Relaxed point defects in Zr3RuO (Cmcm)

Each is one defect in a periodic cell, named by the atoms that it adds and removes. Nearby atoms may have rearranged, and its site needn't be the most stable one. Unless it was free, the lattice is the bulk crystal's, which may come from another functional.

One interstitial Be atom (BeO14Ru14Zr42), relaxed in r2SCAN with the lattice free:
71
Lattice="0 0 8.8635 11.6078 5.7632 0 23.2157 23.0529 0" pbc="T T T"
O 13.229 11.563 0.012
O 16.621 11.563 0.012
Zr 14.925 10.088 0.45
Zr 6.648 4.278 0.484
Zr 11.594 10.041 0.484
Zr 16.606 15.687 0.487
Zr 19.921 15.728 0.518
Zr 24.852 21.45 0.487
Zr 33.144 27.254 0.518
Be 3.317 2.635 2.21
Ru 5.389 2.814 2.21
Zr 11.567 6.308 2.21
Zr 8.307 6.452 2.21
Ru 9.87 8.597 2.21
Ru 12.853 8.577 2.21
Zr 13.265 12.229 2.21
Zr 16.585 12.229 2.21
Ru 14.925 14.377 2.21
Ru 18.242 14.364 2.21
Zr 18.282 17.834 2.21
Zr 21.542 17.979 2.21
Ru 23.215 20.127 2.21
Zr 26.533 23.348 2.21
Ru 31.588 25.887 2.21
Zr 6.648 4.278 3.937
Zr 11.594 10.041 3.937
Zr 16.606 15.687 3.933
Zr 19.921 15.728 3.903
Zr 24.852 21.45 3.933
Zr 33.144 27.254 3.903
Zr 14.925 10.088 3.971
O 8.341 5.798 4.432
O 13.229 11.563 4.408
O 16.621 11.563 4.408
O 18.238 17.277 4.448
O 21.509 17.324 4.432
O 23.22 23.04 4.448
O 26.533 23.007 4.45
Zr 1.675 1.608 4.865
Zr 9.981 7.358 4.941
Zr 19.868 18.885 4.941
Zr 28.175 24.661 4.864
Zr 14.925 13.069 4.956
Zr 18.25 13.1 4.965
Zr 23.207 18.863 4.965
Ru 3.317 2.934 6.642
Zr 8.307 5.136 6.642
Ru 11.632 8.69 6.642
Zr 13.273 10.871 6.642
Zr 16.576 10.871 6.642
Ru 16.577 14.476 6.642
Ru 19.92 14.462 6.642
Zr 18.239 16.651 6.642
Zr 21.543 16.662 6.642
Ru 21.538 20.225 6.642
Ru 24.88 20.239 6.642
Zr 23.218 22.414 6.642
Zr 26.533 22.449 6.642
Ru 29.826 25.979 6.642
Zr 9.981 7.358 8.343
Zr 14.925 13.069 8.329
Zr 18.25 13.1 8.319
Zr 19.868 18.885 8.343
Zr 23.207 18.863 8.319
Zr 1.675 1.608 8.42
Zr 28.175 24.661 8.42
O 18.238 17.277 8.837
O 23.22 23.04 8.837
O 26.533 23.007 8.834
O 8.341 5.798 8.852
O 21.509 17.324 8.852
